Relaxed structures from a DFT study of a Si dangling bond (backed by three Si) near the interface of SiO2 on Si0.75Ge0.25(001) strained to Si

They can include metastable forms and reference structures, such as a clean host or a free molecule. Learned potentials proposed many of the starting structures, and made any amorphous part.

A reaction's end (Ge20H7O69Si113, charge +1), relaxed in r2SCAN:
209
Lattice="10.8886 0 0 0 10.8886 0 0.5327 0.1803 30.2467" pbc="T T T"
O 2.841 8.196 0.141
O 8.345 2.716 0.225
Si 4.417 4.134 0.618
Si 1.68 7.101 0.581
Si 3.938 9.336 0.611
Si 1.29 1.262 0.684
Si 7.261 1.575 0.739
Si 9.487 3.753 0.804
Si 9.231 9.176 0.769
Si 7.553 7.453 1.054
Si 2.826 5.419 1.835
Si 2.836 0.043 1.961
Si 5.689 2.773 2.028
Si 8.36 5.46 1.995
Si 0.142 8.209 1.97
Si 5.547 8.226 1.981
Si 8.304 10.883 2.099
Si 0.079 2.603 2.164
Si 4.223 1.414 3.31
Si 1.514 4.08 3.307
Si 4.198 6.761 3.276
Si 6.989 4.13 3.41
Si 9.711 6.838 3.375
Si 1.494 9.566 3.352
Si 6.88 9.57 3.419
Si 9.638 1.294 3.521
Si 2.885 2.768 4.703
Si 2.88 8.177 4.664
Si 8.308 8.201 4.727
Ge 5.506 0.035 4.789
Si 8.325 2.756 4.786
Ge 0.145 5.409 4.756
Ge 5.544 5.449 4.754
Ge 0.14 10.83 4.844
Ge 1.538 6.84 6.13
Si 4.165 9.505 6.145
Ge 1.534 1.406 6.151
Ge 6.941 1.411 6.179
Si 4.196 4.078 6.159
Si 9.667 4.066 6.183
Ge 6.954 6.845 6.151
Si 9.627 9.49 6.199
Si 2.873 5.449 7.54
Si 8.313 5.437 7.527
Si 5.554 8.201 7.532
Si 11.013 8.16 7.538
Si 2.855 10.881 7.534
Si 0.138 2.733 7.558
Si 5.557 2.76 7.552
Si 8.302 10.891 7.552
Si 4.194 1.386 8.876
Si 9.647 1.379 8.918
Si 1.52 4.076 8.898
Si 6.956 4.089 8.902
Si 4.21 6.836 8.909
Si 9.661 6.797 8.887
Si 1.488 9.522 8.891
Si 6.924 9.541 8.9
Si 8.303 8.168 10.224
Si 2.89 2.744 10.273
Si 8.307 2.753 10.295
Ge 5.577 5.444 10.292
Ge 11.011 5.409 10.277
Si 2.858 8.206 10.278
Ge 5.532 10.916 10.275
Ge 11.003 10.867 10.298
Si 9.602 9.479 11.648
Ge 1.54 1.378 11.684
Ge 6.898 1.423 11.706
Si 4.224 4.074 11.697
Si 9.662 4.069 11.709
Ge 1.521 6.799 11.677
Ge 6.982 6.837 11.7
Si 4.172 9.572 11.687
Si 10.943 8.11 13.01
Si 5.563 8.242 13.001
Si 8.229 10.829 12.989
Si 11.045 2.724 13.053
Si 2.917 5.438 13.072
Si 8.34 5.437 13.1
Si 2.865 10.91 13.138
Si 5.543 2.789 13.165
Si 9.61 1.294 14.253
Si 1.425 9.437 14.318
Si 1.56 4.064 14.413
Si 4.274 6.892 14.376
Si 6.886 9.534 14.432
Si 6.982 4.142 14.508
Si 9.653 6.807 14.502
Si 4.19 1.426 14.564
Si 10.903 10.758 15.588
Si 8.38 2.658 15.705
Si 2.811 8.166 15.703
Ge 11.096 5.418 15.821
Ge 5.775 5.747 15.846
Si 8.28 8.227 15.806
Si 3.03 2.979 15.95
Ge 5.585 10.924 15.908
O 1.079 0.904 16.286
Si 10.082 3.624 16.986
Si 4.213 4.609 17.087
Si 1.82 6.583 17.127
Si 3.96 9.621 17.097
Si 9.426 9.765 17.102
Si 7.304 1.169 17.156
Si 0.815 2.01 17.443
O 2.323 2.629 17.449
Ge 6.945 7.19 17.5
O 3.033 5.614 17.652
O 8.374 10.912 17.652
H 3.028 10.548 17.797
H 9.65 3.993 18.345
O 5.023 3.988 18.354
O 1.111 7.227 18.442
O 9.999 8.977 18.423
O 6.807 2.019 18.457
Si 5.348 8.578 18.613
O 11.202 1.201 18.753
Si 6.326 3.419 19.113
O 7.554 4.486 19.148
O 9.598 6.428 19.191
Si 10.638 7.684 19.174
Si 8.016 6.039 19.378
O 5.945 9.872 19.454
O 4.771 7.545 19.76
Si 10.92 1.25 20.341
O 5.852 3.132 20.615
O 9.33 1.197 20.709
O 11.045 8.15 20.669
O 0.669 2.628 20.862
Si 5.64 10.434 20.95
O 4.644 0.813 21.005
O 7.746 6.347 20.965
O 0.7 10.797 20.975
O 3.256 2.999 21.226
Si 4.568 7.693 21.366
Si 4.711 2.367 21.458
O 1.586 4.994 21.604
Si 10.93 9.458 21.613
O 7.034 10.925 21.579
O 3.04 7.296 21.714
Si 8.594 0.276 21.832
Si 1.774 3.373 21.763
O 4.935 9.222 21.776
O 9.348 9.732 21.861
O 5.522 6.697 22.203
Si 7.017 6.128 22.399
Si 2.327 6.096 22.527
O 6.991 4.57 22.863
O 5.198 2.549 22.997
O 0.774 9.184 23.02
O 8.747 0.99 23.271
O 1.501 2.853 23.268
O 3.472 5.267 23.322
O 1.34 6.705 23.648
O 7.713 6.979 23.595
Si 6.201 3.519 23.821
H 1.974 3.252 24.005
Si 0.667 8.071 24.178
O 10.027 7.747 24.513
Si 8.089 1.229 24.714
O 7.2 2.579 24.678
O 5.34 4.389 24.889
Si 3.917 5.139 24.855
Si 8.583 7.225 24.93
O 7.193 10.815 25.137
O 2.746 4.221 25.518
O 1.372 8.616 25.512
O 4.032 6.588 25.554
O 9.31 1.457 25.756
O 8.712 5.818 25.751
O 7.951 8.366 25.909
O 5.435 8.847 25.935
Si 6.884 9.567 26.127
H 2.817 10.62 26.089
O 0.751 2.713 26.396
Si 4.539 7.679 26.633
Si 2.145 9.447 26.655
Si 2.037 3.592 26.82
Si 10.149 2.252 26.87
O 9.348 3.626 27.239
Si 8.974 5.205 27.22
O 3.257 8.423 27.291
O 3.125 2.652 27.556
O 5.332 4.155 27.64
O 6.933 10.183 27.641
O 5.411 6.854 27.745
O 1.64 4.82 27.789
O 1.086 9.958 27.78
O 10.179 6.057 27.932
O 5.368 1.458 27.971
O 10.345 1.201 28.104
O 7.627 5.43 28.1
Si 4.574 2.84 28.233
Si 6.024 5.464 28.311
Si 6.169 0.249 28.699
Si 0.596 5.558 28.765
Si 11.013 10.774 28.784
H 7.936 7.229 29.32
H 7.502 7.862 29.435
O 9.9 9.745 29.409
O 1.386 6.762 29.5
O 5.136 10.199 29.531
O 7.243 0.947 29.68
O 4.414 3.156 29.819
O 10.945 4.474 29.832
H 2.347 2.361 29.919
O 5.774 5.405 29.924
O 0.928 0.328 30.118

A reaction's end (Ge20H7O69Si113, charge +1), relaxed in HSE06:
209
Lattice="10.8886 0 0 0 10.8886 0 0.5327 0.1803 30.2467" pbc="T T T"
O 2.806 8.21 0.165
O 8.328 2.728 0.268
Si 4.42 4.135 0.623
Si 1.659 7.101 0.597
Si 3.864 9.377 0.636
Si 1.274 1.307 0.708
Si 7.753 7.297 0.669
Si 7.248 1.583 0.753
Si 9.228 9.184 0.755
Si 9.459 3.773 0.854
H 6.175 7.547 0.916
Si 2.813 5.412 1.838
Si 2.79 0.077 1.993
Si 5.68 2.775 2.045
Si 8.368 5.491 2.048
Si 0.123 8.201 1.989
Si 5.394 8.318 2.121
Si 8.3 10.879 2.092
Si 0.051 2.607 2.193
Si 4.226 1.406 3.325
Si 1.519 4.062 3.323
Si 4.15 6.726 3.324
Si 6.98 4.135 3.42
Si 9.739 6.808 3.412
Si 6.927 9.542 3.421
Si 1.475 9.561 3.366
Si 9.622 1.282 3.538
Si 2.889 2.753 4.719
Si 2.856 8.18 4.692
Si 8.326 8.164 4.742
Si 8.314 2.755 4.792
Ge 0.17 5.396 4.78
Ge 5.539 5.435 4.782
Ge 5.514 10.894 4.78
Ge 0.125 10.82 4.862
Ge 1.528 1.396 6.162
Ge 6.937 1.397 6.179
Si 4.189 4.064 6.179
Si 9.67 4.055 6.189
Ge 1.539 6.823 6.163
Ge 6.95 6.836 6.169
Si 4.166 9.495 6.154
Si 9.618 9.475 6.214
Si 8.313 5.42 7.533
Si 5.549 8.192 7.544
Si 2.853 10.87 7.539
Si 5.552 2.742 7.557
Si 11.019 2.723 7.567
Si 2.879 5.438 7.563
Si 11.006 8.148 7.552
Si 8.297 10.881 7.56
Si 4.188 1.375 8.88
Si 9.643 1.367 8.923
Si 1.515 4.064 8.905
Si 6.956 4.071 8.902
Si 4.211 6.826 8.922
Si 9.652 6.784 8.893
Si 1.486 9.509 8.893
Si 6.92 9.533 8.906
Si 8.296 8.157 10.224
Si 2.885 2.734 10.274
Si 8.303 2.739 10.297
Ge 5.581 5.43 10.293
Ge 11.006 5.4 10.281
Si 2.853 8.195 10.281
Ge 5.527 10.906 10.279
Ge 11.001 10.855 10.297
Si 9.598 9.468 11.644
Ge 1.537 1.366 11.682
Ge 6.893 1.414 11.711
Si 4.221 4.062 11.693
Si 9.655 4.059 11.707
Ge 1.516 6.79 11.681
Ge 6.979 6.827 11.701
Si 4.164 9.563 11.686
Si 11.038 2.714 13.043
Si 10.935 8.104 13.009
Si 5.553 8.231 12.995
Si 8.227 10.814 12.984
Si 2.916 5.426 13.066
Si 8.336 5.426 13.096
Si 2.86 10.898 13.136
Si 5.534 2.78 13.162
Si 9.609 1.283 14.241
Si 1.42 9.43 14.316
Si 1.554 4.051 14.397
Si 4.268 6.881 14.368
Si 6.876 9.522 14.422
Si 6.973 4.133 14.498
Si 9.642 6.8 14.492
Si 4.181 1.416 14.558
Si 10.893 10.751 15.581
Si 8.373 2.646 15.68
Si 2.807 8.153 15.694
Ge 11.091 5.41 15.795
Ge 5.771 5.742 15.838
Si 8.26 8.211 15.795
Si 3.016 2.969 15.936
Ge 5.578 10.912 15.896
O 1.06 0.883 16.303
Si 10.07 3.619 16.955
Si 7.299 1.163 17.136
Si 4.202 4.597 17.071
Si 1.812 6.569 17.109
Si 3.957 9.608 17.087
Si 9.408 9.751 17.077
Si 0.8 2.011 17.436
O 2.307 2.625 17.428
Ge 6.934 7.179 17.502
O 3.023 5.601 17.63
O 8.365 10.904 17.625
H 3.022 10.536 17.777
O 5.021 3.978 18.33
H 9.624 4.003 18.304
O 6.806 2.023 18.428
O 1.094 7.211 18.416
O 9.987 8.957 18.386
Si 5.334 8.571 18.615
O 11.186 1.242 18.763
Si 6.317 3.411 19.097
O 7.543 4.479 19.146
O 9.588 6.424 19.188
Si 10.629 7.677 19.152
Si 8.012 6.027 19.381
O 5.921 9.867 19.451
O 4.758 7.543 19.763
Si 10.914 1.264 20.351
O 5.833 3.116 20.592
O 11.046 8.164 20.634
O 9.328 1.204 20.725
O 0.663 2.63 20.891
Si 5.634 10.423 20.95
O 4.643 0.802 21.016
O 7.749 6.332 20.965
O 0.698 10.803 20.956
O 3.25 2.984 21.243
Si 4.569 7.686 21.37
Si 4.707 2.357 21.457
O 1.59 4.985 21.635
Si 10.933 9.462 21.588
O 7.037 10.904 21.559
O 3.048 7.279 21.723
Si 8.591 0.265 21.83
Si 1.775 3.365 21.789
O 4.931 9.215 21.777
O 9.354 9.729 21.841
O 5.535 6.701 22.2
Si 7.026 6.128 22.403
Si 2.329 6.093 22.548
O 6.986 4.574 22.87
O 5.21 2.546 22.986
O 0.782 9.185 22.988
O 8.729 0.958 23.275
O 1.508 2.84 23.289
O 3.467 5.269 23.351
O 7.728 6.977 23.593
O 1.339 6.719 23.653
Si 6.202 3.515 23.819
H 1.964 3.246 24.029
Si 0.669 8.093 24.164
O 10.03 7.784 24.499
Si 8.086 1.224 24.718
O 7.205 2.576 24.666
O 5.334 4.365 24.893
Si 3.923 5.133 24.878
Si 8.595 7.246 24.926
O 7.185 10.827 25.17
O 1.376 8.654 25.487
O 2.751 4.233 25.555
O 4.058 6.582 25.563
O 9.319 1.462 25.738
O 8.748 5.847 25.748
O 7.955 8.385 25.898
O 5.443 8.841 25.957
Si 6.884 9.572 26.149
H 2.853 10.627 26.071
O 0.761 2.712 26.381
Si 4.543 7.675 26.646
Si 2.16 9.465 26.634
Si 10.157 2.26 26.848
Si 2.033 3.588 26.841
O 9.364 3.633 27.211
Si 8.973 5.208 27.21
O 3.25 8.424 27.275
O 3.11 2.644 27.585
O 5.301 4.156 27.661
O 6.912 10.188 27.662
O 1.616 4.79 27.83
O 5.389 6.847 27.77
O 1.111 9.992 27.759
O 5.346 1.45 28.006
O 7.601 5.386 28.043
O 10.171 6.042 27.95
O 10.354 1.216 28.084
Si 4.561 2.838 28.254
Si 6.021 5.46 28.316
Si 6.158 0.246 28.726
Si 0.575 5.544 28.791
Si 11.047 10.807 28.766
O 9.953 9.784 29.416
O 1.373 6.748 29.522
H 8.014 7.206 29.489
O 5.143 10.202 29.59
O 7.231 0.956 29.699
O 4.413 3.155 29.84
O 10.919 4.494 29.885
O 5.786 5.389 29.933
H 2.372 2.443 30.004
O 0.975 0.382 30.081

A reaction's end (Ge20H7O69Si113, charge +1), relaxed in HSE06:
209
Lattice="10.8886 0 0 0 10.8886 0 0.5327 0.1803 30.2467" pbc="T T T"
O 2.842 8.191 0.164
O 8.338 2.72 0.253
Si 4.42 4.141 0.626
Si 1.685 7.095 0.599
Si 3.936 9.333 0.629
Si 1.29 1.253 0.697
Si 7.258 1.577 0.754
Si 9.482 3.753 0.826
Si 9.244 9.186 0.788
Si 7.562 7.462 1.087
Si 2.835 5.422 1.852
Si 2.829 0.033 1.978
Si 5.685 2.773 2.036
Si 8.369 5.461 2.023
Si 0.145 8.201 1.986
Si 5.544 8.226 1.995
Si 8.304 10.886 2.111
Si 0.082 2.599 2.173
Si 4.222 1.409 3.316
Si 1.521 4.073 3.314
Si 4.202 6.762 3.291
Si 6.988 4.127 3.418
Si 9.723 6.829 3.393
Si 1.495 9.556 3.368
Si 6.884 9.566 3.424
Si 9.639 1.294 3.531
Si 2.889 2.763 4.709
Si 2.883 8.173 4.675
Si 8.313 8.196 4.728
Ge 5.509 0.032 4.792
Si 8.326 2.756 4.79
Ge 0.157 5.403 4.766
Ge 5.545 5.446 4.764
Ge 0.14 10.826 4.851
Ge 1.544 6.835 6.14
Si 4.167 9.502 6.15
Ge 1.535 1.403 6.156
Ge 6.942 1.409 6.181
Si 4.196 4.074 6.165
Si 9.669 4.063 6.186
Ge 6.957 6.843 6.156
Si 9.626 9.485 6.203
Si 2.878 5.445 7.546
Si 8.316 5.433 7.527
Si 5.554 8.2 7.534
Si 11.013 8.156 7.538
Si 2.857 10.877 7.535
Si 0.136 2.731 7.56
Si 5.557 2.758 7.552
Si 8.302 10.887 7.553
Si 4.195 1.384 8.872
Si 9.646 1.376 8.916
Si 1.521 4.072 8.896
Si 6.958 4.085 8.898
Si 4.211 6.834 8.909
Si 9.66 6.795 8.885
Si 1.488 9.518 8.886
Si 6.925 9.538 8.898
Si 8.303 8.165 10.217
Si 2.89 2.741 10.267
Si 8.306 2.749 10.289
Ge 5.58 5.441 10.286
Ge 11.012 5.408 10.272
Si 2.857 8.204 10.272
Ge 5.533 10.914 10.271
Ge 11.003 10.863 10.291
Si 9.602 9.476 11.639
Ge 1.541 1.374 11.675
Ge 6.897 1.422 11.704
Si 4.224 4.071 11.687
Si 9.659 4.067 11.699
Ge 1.521 6.798 11.675
Ge 6.982 6.836 11.693
Si 4.168 9.571 11.678
Si 11.042 2.722 13.036
Si 10.94 8.113 13.003
Si 5.556 8.24 12.988
Si 8.23 10.822 12.979
Si 2.919 5.434 13.061
Si 8.338 5.434 13.088
Si 2.864 10.906 13.129
Si 5.537 2.788 13.156
Si 9.613 1.292 14.236
Si 1.424 9.438 14.311
Si 1.557 4.059 14.392
Si 4.27 6.891 14.362
Si 6.879 9.53 14.416
Si 6.977 4.141 14.491
Si 9.645 6.807 14.485
Si 4.183 1.424 14.552
Si 10.896 10.758 15.576
Si 8.376 2.654 15.675
Si 2.811 8.162 15.69
Ge 11.093 5.417 15.79
Ge 5.773 5.748 15.832
Si 8.262 8.218 15.789
Si 3.017 2.976 15.933
Ge 5.58 10.92 15.89
O 1.061 0.887 16.305
Si 10.073 3.627 16.95
Si 7.302 1.171 17.13
Si 4.204 4.605 17.065
Si 1.814 6.577 17.105
Si 3.961 9.616 17.084
Si 9.41 9.758 17.071
Si 0.801 2.017 17.435
O 2.307 2.631 17.425
Ge 6.936 7.185 17.496
O 3.025 5.609 17.626
O 8.368 10.911 17.62
H 3.028 10.544 17.777
O 5.023 3.986 18.324
H 9.626 4.011 18.3
O 6.808 2.029 18.424
O 1.095 7.217 18.414
O 9.989 8.964 18.381
Si 5.34 8.579 18.611
O 11.187 1.249 18.764
Si 6.318 3.418 19.091
O 7.544 4.485 19.144
Si 10.63 7.684 19.148
O 9.589 6.431 19.188
Si 8.013 6.033 19.377
O 5.93 9.873 19.451
O 4.765 7.552 19.761
Si 10.91 1.272 20.35
O 5.831 3.123 20.586
O 11.044 8.172 20.631
O 9.324 1.215 20.725
O 0.657 2.639 20.89
Si 5.632 10.434 20.945
O 4.636 0.809 21.001
O 7.749 6.333 20.965
O 0.689 10.811 20.962
O 3.246 2.994 21.233
Si 4.702 2.363 21.445
Si 4.572 7.697 21.366
O 1.588 4.995 21.63
Si 10.921 9.468 21.585
O 7.029 10.924 21.564
O 3.05 7.29 21.717
Si 8.585 0.274 21.828
Si 1.772 3.375 21.782
O 4.931 9.226 21.774
O 9.34 9.734 21.831
O 5.538 6.715 22.202
Si 7.024 6.13 22.4
Si 2.33 6.103 22.539
O 6.976 4.576 22.868
O 5.201 2.547 22.977
O 0.756 9.188 22.994
O 8.735 0.958 23.279
O 1.51 2.851 23.284
O 3.47 5.28 23.34
O 1.344 6.728 23.649
O 7.733 6.968 23.597
Si 6.192 3.514 23.812
H 1.968 3.26 24.021
Si 0.665 8.093 24.167
O 10.034 7.762 24.524
Si 8.083 1.227 24.716
O 7.195 2.574 24.659
O 5.323 4.359 24.89
Si 3.915 5.133 24.868
Si 8.591 7.235 24.934
O 7.184 10.826 25.165
O 2.734 4.231 25.533
O 1.378 8.663 25.484
O 4.054 6.575 25.567
O 9.307 1.475 25.747
O 8.726 5.838 25.768
O 7.948 8.379 25.9
O 5.436 8.844 25.957
Si 6.88 9.572 26.143
H 2.832 10.638 26.12
O 0.751 2.711 26.413
Si 4.538 7.674 26.644
Si 2.145 9.458 26.654
Si 2.033 3.593 26.833
Si 10.145 2.254 26.87
O 9.35 3.632 27.24
Si 8.979 5.211 27.23
O 3.243 8.414 27.278
O 3.13 2.662 27.563
O 5.346 4.151 27.653
O 6.922 10.183 27.658
O 1.631 4.809 27.81
O 5.402 6.85 27.762
O 1.079 9.954 27.778
O 5.361 1.459 28
O 10.181 6.051 27.955
O 10.334 1.188 28.091
O 7.628 5.44 28.104
Si 4.575 2.845 28.247
Si 6.026 5.463 28.32
Si 6.165 0.249 28.72
Si 0.595 5.551 28.787
Si 11.011 10.772 28.782
O 9.911 9.742 29.427
O 1.393 6.745 29.525
H 7.943 7.072 29.478
H 7.644 7.797 29.5
O 5.138 10.203 29.558
O 7.239 0.947 29.698
O 4.404 3.177 29.826
H 2.381 2.349 29.95
O 10.938 4.477 29.856
O 5.785 5.402 29.932
O 0.927 0.341 30.108
